Relaxed structures: Pa-3 ZnSe2(110) on P21/c As2Se3(010)

2 cells of ZnSe2(110) on 2 of As2Se3(010), with [1-10] along [100]; the film is strained by −2.8% and −3.7% in the plane and +2.8% along its normal. The learned potential PET-MAD placed the film on the substrate, for up to three pairs of terminations. DFT then relaxed up to 6 Å on each side of the interface, with the rest of the substrate held and the rest of the film rigid, and the same atoms of each slab alone.

The interface (40 As, 140 Se and 40 Zn atoms), relaxed in r2SCAN+rVV10:
220
Lattice="8.6126 0 0 -0.1093 12.1222 0 0 0 60.48" pbc="T T F"
Se 2.314 10.37 6.525
Se 6.62 10.37 6.525
Se 2.379 4.961 6.681
Se 6.686 4.961 6.681
As 3.853 12.05 7.374
As 8.16 12.05 7.374
As 3.94 3.297 7.517
As 8.246 3.297 7.517
Se 0.331 7.639 7.574
Se 4.638 7.639 7.574
Se 2.532 1.573 8.514
Se 6.838 1.573 8.514
As 1.745 9.346 8.608
As 6.052 9.346 8.608
As 1.745 6.024 8.727
As 6.051 6.024 8.727
Se 0.171 11.004 9.432
Se 4.478 11.004 9.432
Se 0.216 4.325 9.609
Se 4.523 4.325 9.609
Se 4.123 7.921 11.509
Se 8.43 7.921 11.509
Se 4.177 1.185 11.794
Se 8.484 1.185 11.794
As 2.615 6.195 12.357
As 6.922 6.195 12.357
As 2.608 2.859 12.575
As 6.914 2.859 12.575
Se 1.806 10.65 12.621
Se 6.112 10.65 12.621
Se 4.013 4.589 13.582
Se 8.32 4.589 13.582
As 0.4 8.92 13.628
As 4.707 8.92 13.628
As 0.517 0.134 13.846
As 4.823 0.134 13.846
Se 1.97 7.246 14.409
Se 6.276 7.246 14.409
Se 2.025 1.86 14.694
Se 6.331 1.86 14.694
Se 2.172 10.262 16.5
Se 6.478 10.262 16.5
Se 2.227 4.877 16.785
Se 6.534 4.877 16.785
As 3.68 11.988 17.348
As 7.987 11.988 17.348
As 3.797 3.203 17.566
As 8.103 3.203 17.566
Se 0.184 7.533 17.612
Se 4.49 7.533 17.612
Se 2.392 1.472 18.573
Se 6.698 1.472 18.573
As 1.589 9.264 18.619
As 5.895 9.264 18.619
As 1.582 5.927 18.837
As 5.888 5.927 18.837
Se 0.02 10.938 19.4
Se 4.326 10.938 19.4
Se 0.074 4.201 19.685
Se 4.38 4.201 19.685
Se 4.123 7.921 21.491
Se 8.43 7.921 21.491
Se 4.177 1.185 21.776
Se 8.484 1.185 21.776
As 2.615 6.195 22.339
As 6.922 6.195 22.339
As 2.608 2.859 22.557
As 6.914 2.859 22.557
Se 1.806 10.65 22.603
Se 6.112 10.65 22.603
Se 4.013 4.589 23.564
Se 8.32 4.589 23.564
As 0.4 8.92 23.61
As 4.707 8.92 23.61
As 0.517 0.134 23.828
As 4.823 0.134 23.828
Se 1.97 7.246 24.391
Se 6.276 7.246 24.391
Se 2.025 1.86 24.676
Se 6.331 1.86 24.676
Se 6.612 10.274 26.529
Se 2.335 10.264 26.622
Se 6.617 4.924 26.711
Se 2.399 4.964 26.851
As 8.183 11.96 27.322
As 8.23 3.268 27.419
As 3.785 12.035 27.462
As 3.905 3.252 27.641
Se 0.318 7.593 27.678
Se 4.624 7.598 27.722
Se 6.801 1.484 28.277
Se 2.469 1.529 28.616
As 1.712 9.289 28.746
As 6.053 9.326 28.676
As 6.056 5.933 28.817
As 1.642 5.931 28.911
Se 0.16 11.024 29.482
Se 4.492 11.007 29.521
Se 0.133 4.17 29.598
Se 4.567 4.262 29.738
Se 7.211 1.561 31.348
Se 7.153 7.474 31.265
Se 3.836 7.727 32.034
Se 3.954 1.667 32.175
Se 1.962 9.231 32.214
Se 2.054 3.131 32.291
Zn 7.178 11.606 32.595
Zn 2.939 5.48 32.714
Zn 7.228 5.497 32.68
Zn 2.884 11.564 32.739
Se 7.159 9.128 33.058
Se 7.233 3.069 33.223
Se 0.823 0.098 33.724
Se 0.781 6.17 33.733
Zn 4.983 8.404 34.254
Zn 5.066 2.334 34.412
Zn 0.913 2.558 34.509
Zn 0.837 8.612 34.486
Se 6.135 0.017 34.745
Se 4.18 4.749 34.696
Se 4.13 10.762 34.695
Se 6.053 6.156 34.765
Se 0.755 10.828 35.638
Se 0.81 4.794 35.66
Se 2.997 1.749 35.944
Se 2.938 7.824 35.932
Se 8.288 1.789 36.896
Se 6.313 3.06 36.902
Se 8.235 7.86 36.9
Se 6.252 9.114 36.912
Zn 7.295 5.447 37.014
Zn 2.945 5.49 36.966
Zn 2.885 11.536 36.981
Zn 7.233 11.477 37.001
Se 2.997 3.101 37.891
Se 2.942 9.162 37.891
Se 5.184 0.071 38.231
Se 5.13 6.132 38.231
Se 1.83 0.062 39.201
Zn 0.843 2.426 39.202
Zn 5.149 2.427 39.202
Se 8.464 4.786 39.202
Se 1.775 6.123 39.201
Zn 0.788 8.487 39.202
Zn 5.094 8.488 39.202
Se 8.41 10.847 39.202
Se 5.114 4.781 40.17
Se 5.06 10.842 40.17
Se 7.298 1.752 40.516
Se 7.243 7.813 40.516
Se 3.967 1.778 41.481
Se 2.021 3.072 41.486
Zn 2.97 5.455 41.483
Zn 7.274 5.457 41.486
Se 3.912 7.839 41.481
Se 1.967 9.134 41.486
Zn 2.915 11.516 41.483
Zn 7.22 11.519 41.486
Se 7.303 3.101 42.456
Se 7.249 9.162 42.456
Se 0.878 0.071 42.795
Se 0.823 6.132 42.795
Se 6.136 0.062 43.766
Zn 0.842 2.427 43.766
Zn 5.149 2.426 43.766
Se 4.158 4.786 43.766
Se 6.081 6.123 43.766
Zn 0.787 8.488 43.766
Zn 5.094 8.487 43.766
Se 4.103 10.847 43.766
Se 0.808 4.781 44.735
Se 0.753 10.842 44.735
Se 2.992 1.752 45.08
Se 2.937 7.813 45.08
Se 8.273 1.778 46.045
Zn 7.276 5.455 46.047
Se 8.219 7.839 46.045
Zn 7.222 11.516 46.047
Se 6.327 3.072 46.051
Zn 2.968 5.457 46.05
Se 6.273 9.134 46.051
Zn 2.913 11.519 46.05
Se 2.997 3.101 47.02
Se 2.942 9.162 47.02
Se 5.184 0.071 47.359
Se 5.13 6.132 47.359
Se 1.83 0.062 48.33
Zn 0.843 2.426 48.331
Zn 5.149 2.427 48.33
Se 8.464 4.786 48.331
Se 1.775 6.123 48.33
Zn 0.788 8.487 48.331
Zn 5.094 8.488 48.33
Se 8.41 10.847 48.331
Se 5.132 4.788 49.314
Se 5.077 10.849 49.314
Se 7.308 1.747 49.582
Se 7.253 7.808 49.582
Se 3.927 1.696 50.544
Se 2.034 3.078 50.52
Se 3.872 7.758 50.544
Se 1.979 9.139 50.52
Zn 7.23 5.619 50.797
Zn 7.175 11.68 50.797
Zn 3.063 5.37 50.887
Zn 3.009 11.431 50.887
Se 7.366 3.152 51.493
Se 7.311 9.213 51.493
Se 0.948 0.003 52.191
Se 0.894 6.064 52.191
Zn 5.205 2.502 52.489
Zn 5.151 8.563 52.489
Zn 0.877 2.493 52.629
Zn 0.823 8.554 52.629
Se 6.096 0.192 53.016
Se 6.042 6.253 53.016
Se 4.226 4.7 53.094
Se 4.171 10.761 53.094
Se 0.757 4.481 53.982
Se 0.703 10.542 53.982

The strained slab of Pa-3 ZnSe2(110) alone (80 Se and 40 Zn atoms), relaxed in r2SCAN+rVV10:
120
Lattice="8.6126 0 0 -0.1093 12.1222 0 0 0 35.84" pbc="T T F"
Se 7.251 1.476 6.555
Se 7.195 7.538 6.554
Se 3.912 1.684 7.4
Se 3.859 7.744 7.399
Se 2.047 3.2 7.495
Se 1.994 9.261 7.496
Zn 7.214 5.564 7.942
Zn 7.16 11.625 7.942
Zn 2.923 5.528 8.067
Zn 2.869 11.589 8.067
Se 7.212 3.069 8.352
Se 7.157 9.13 8.351
Se 0.814 0.126 9.033
Se 0.759 6.187 9.032
Zn 5.05 2.349 9.622
Zn 4.994 8.41 9.621
Zn 0.917 2.6 9.72
Zn 0.863 8.661 9.721
Se 4.182 4.733 10.002
Se 4.127 10.793 10.002
Se 6.119 0.068 10.051
Se 6.064 6.129 10.051
Se 0.8 4.785 10.939
Se 0.745 10.846 10.939
Se 2.984 1.77 11.215
Se 2.929 7.831 11.215
Se 8.288 1.808 12.179
Se 6.308 3.066 12.181
Se 8.234 7.869 12.18
Se 6.253 9.127 12.181
Zn 7.29 5.446 12.301
Zn 2.939 5.495 12.26
Zn 7.235 11.507 12.301
Zn 2.884 11.556 12.261
Se 2.991 3.111 13.17
Se 2.936 9.173 13.17
Se 5.178 0.082 13.51
Se 5.123 6.143 13.51
Se 1.823 0.072 14.481
Zn 0.836 2.437 14.481
Zn 5.142 2.437 14.481
Se 8.458 4.796 14.481
Se 1.769 6.134 14.481
Zn 0.782 8.498 14.481
Zn 5.088 8.498 14.481
Se 8.403 10.858 14.481
Se 5.108 4.792 15.449
Se 5.053 10.853 15.449
Se 7.292 1.763 15.795
Se 7.237 7.824 15.795
Se 3.961 1.788 16.76
Se 2.015 3.083 16.765
Zn 2.964 5.465 16.762
Zn 7.268 5.468 16.765
Se 3.906 7.849 16.76
Se 1.96 9.144 16.765
Zn 2.909 11.526 16.762
Zn 7.213 11.529 16.765
Se 7.297 3.111 17.735
Se 7.243 9.173 17.735
Se 0.872 0.082 18.074
Se 0.817 6.143 18.074
Se 6.13 0.072 19.045
Zn 0.836 2.437 19.045
Zn 5.143 2.437 19.045
Se 4.152 4.796 19.046
Se 6.075 6.134 19.045
Zn 0.781 8.498 19.045
Zn 5.088 8.498 19.045
Se 4.097 10.858 19.046
Se 0.802 4.792 20.014
Se 0.747 10.853 20.014
Se 2.986 1.763 20.359
Se 2.931 7.824 20.359
Se 8.267 1.788 21.325
Se 6.321 3.083 21.33
Zn 2.962 5.468 21.329
Zn 7.27 5.465 21.326
Se 8.213 7.849 21.325
Se 6.267 9.144 21.33
Zn 2.907 11.529 21.329
Zn 7.216 11.526 21.326
Se 2.991 3.111 22.299
Se 2.936 9.173 22.299
Se 5.178 0.082 22.638
Se 5.123 6.143 22.638
Se 1.823 0.072 23.609
Zn 0.836 2.437 23.61
Zn 5.142 2.437 23.609
Se 8.458 4.796 23.61
Se 1.769 6.134 23.609
Zn 0.782 8.498 23.61
Zn 5.088 8.498 23.609
Se 8.403 10.858 23.61
Se 5.126 4.799 24.593
Se 5.071 10.86 24.593
Se 7.301 1.757 24.861
Se 7.247 7.818 24.861
Se 3.921 1.707 25.823
Se 2.028 3.088 25.799
Se 3.866 7.768 25.823
Se 1.973 9.15 25.799
Zn 7.224 5.63 26.076
Zn 7.169 11.691 26.076
Zn 3.057 5.381 26.166
Zn 3.002 11.442 26.166
Se 7.36 3.163 26.772
Se 7.305 9.224 26.772
Se 0.942 0.014 27.47
Se 0.888 6.075 27.47
Zn 5.199 2.512 27.767
Zn 5.144 8.573 27.767
Zn 0.871 2.504 27.908
Zn 0.816 8.565 27.908
Se 6.09 0.202 28.295
Se 6.036 6.263 28.295
Se 4.22 4.711 28.373
Se 4.165 10.772 28.373
Se 0.751 4.491 29.261
Se 0.697 10.552 29.261
